Relaxed surfaces of Pt5ZnAl2 (Cmmm)

Miller indices refer to the conventional cell with roughly a = 7.5 Å, b = 8.0 Å, c = 4.0 Å. A slab's termination, or an adsorbate's site, needn't be the most stable one. Unless it was free, the lattice is the bulk crystal's, which may come from another functional.

A (111) slab (12 Al, 30 Pt and 6 Zn atoms), relaxed in r2SCAN:
48
Lattice="5.4265 0 0 0.897 13.3896 0 0 0 23.7836" pbc="T T F"
Zn 2.949 2.109 7.099
Pt 0.305 2.381 7.332
Al 4.623 4.56 7.928
Pt 2.046 4.342 7.999
Al 4.914 11.266 8.04
Pt 2.307 10.916 8.178
Pt 6.24 13.317 8.538
Pt 2.634 0.01 8.642
Pt 0.492 6.678 8.695
Pt 3.247 6.693 8.788
Pt 4.52 9.098 9.235
Pt 4 2.305 9.437
Al 1.812 8.77 9.481
Al 1.333 2.107 9.596
Zn 2.976 4.502 10.322
Pt 5.706 4.462 10.285
Pt 6.083 11.215 10.327
Zn 3.39 11.16 10.376
Al 4.103 0.163 10.899
Al 4.588 6.909 10.944
Pt 1.806 6.625 11.198
Pt 2.264 13.309 11.199
Pt 2.713 2.326 11.892
Pt 5.427 2.326 11.892
Pt 3.162 9.021 11.892
Pt 5.875 9.021 11.892
Pt 4.06 4.733 12.585
Pt 4.517 11.417 12.586
Al 1.735 11.134 12.839
Al 1.323 4.489 12.885
Zn 2.934 6.882 13.408
Zn 2.45 0.15 13.462
Pt 5.147 0.19 13.498
Pt 5.667 6.828 13.457
Al 4.093 2.546 14.188
Pt 1.426 2.348 14.346
Al 4.512 9.273 14.302
Pt 1.803 8.945 14.549
Pt 3.077 11.349 14.995
Pt 2.793 4.643 15.141
Pt 5.832 11.365 15.089
Pt 5.51 4.725 15.245
Pt 4.017 7.126 15.606
Al 1.41 6.776 15.743
Pt 3.38 0.311 15.785
Al 0.803 0.093 15.856
Pt 5.121 2.272 16.452
Zn 2.478 2.543 16.685

A (111) slab with F added as an adsorbate (24 Al, 1 F, 60 Pt and 12 Zn atoms), relaxed in r2SCAN with the first 52 atoms held:
97
Lattice="10.8531 0 0 0.897 13.3896 0 0 0 23.7836" pbc="T T F"
Zn 2.949 2.109 5.849
Zn 8.375 2.109 5.849
Pt 0.305 2.381 6.082
Pt 5.732 2.381 6.082
Pt 2.046 4.342 6.749
Pt 7.473 4.342 6.749
Al 4.623 4.56 6.678
Al 10.05 4.56 6.678
Al 4.914 11.266 6.79
Al 10.34 11.266 6.79
Pt 2.307 10.916 6.928
Pt 7.733 10.916 6.928
Pt 6.24 13.317 7.288
Pt 11.667 13.317 7.288
Pt 2.634 0.01 7.392
Pt 8.06 0.01 7.392
Pt 0.492 6.678 7.445
Pt 5.918 6.678 7.445
Pt 3.247 6.693 7.538
Pt 8.673 6.693 7.538
Pt 4.52 9.098 7.985
Pt 9.947 9.098 7.985
Pt 4 2.305 8.187
Pt 9.427 2.305 8.187
Al 1.812 8.77 8.231
Al 7.238 8.77 8.231
Al 1.333 2.107 8.346
Al 6.76 2.107 8.346
Pt 5.706 4.462 9.035
Pt 11.132 4.462 9.035
Zn 2.976 4.502 9.072
Zn 8.403 4.502 9.072
Zn 3.39 11.16 9.126
Pt 6.083 11.215 9.077
Zn 8.816 11.16 9.126
Pt 11.509 11.215 9.077
Al 4.103 0.163 9.649
Al 9.53 0.163 9.649
Al 4.588 6.909 9.694
Al 10.015 6.909 9.694
Pt 1.806 6.625 9.948
Pt 7.233 6.625 9.948
Pt 2.264 13.309 9.949
Pt 7.69 13.309 9.949
Pt 2.713 2.326 10.642
Pt 5.427 2.326 10.642
Pt 8.14 2.326 10.642
Pt 10.853 2.326 10.642
Pt 3.162 9.021 10.642
Pt 5.875 9.021 10.642
Pt 8.588 9.021 10.642
Pt 11.302 9.021 10.642
Pt 4.052 4.727 11.324
Pt 9.505 4.756 11.328
Pt 4.52 11.419 11.336
Pt 9.95 11.411 11.334
Al 1.317 4.507 11.628
Al 6.748 4.48 11.622
Al 1.745 11.123 11.59
Al 7.165 11.134 11.588
Zn 8.363 6.891 12.141
Zn 7.887 0.14 12.209
Zn 2.455 0.156 12.209
Pt 5.149 0.193 12.246
Pt 5.676 6.799 12.173
Zn 2.913 6.872 12.185
Pt 10.585 0.186 12.251
Pt 11.112 6.872 12.288
Al 9.522 2.546 12.931
Al 4.096 2.559 12.952
Al 4.508 9.298 13.046
Pt 6.852 2.33 13.09
Pt 1.446 2.359 13.102
Al 9.956 9.242 13.062
Pt 1.864 8.944 13.312
Pt 7.181 8.953 13.275
Pt 8.513 11.327 13.736
Pt 3.086 11.372 13.746
Pt 11.266 11.342 13.829
Pt 5.836 11.396 13.847
Pt 8.201 4.615 13.859
Pt 2.766 4.708 13.869
Pt 5.493 4.702 13.974
Pt 10.921 4.733 13.954
Pt 4.109 7.156 14.332
Pt 9.318 7.108 14.356
Pt 3.374 0.345 14.537
Pt 8.82 0.294 14.531
Al 6.792 6.779 14.495
Al 0.805 0.092 14.605
Al 6.249 0.085 14.605
Al 1.422 6.812 14.705
Pt 5.151 2.26 15.213
Pt 10.552 2.268 15.182
Zn 7.909 2.525 15.43
Zn 2.507 2.606 15.427
F 1.136 7.094 16.318
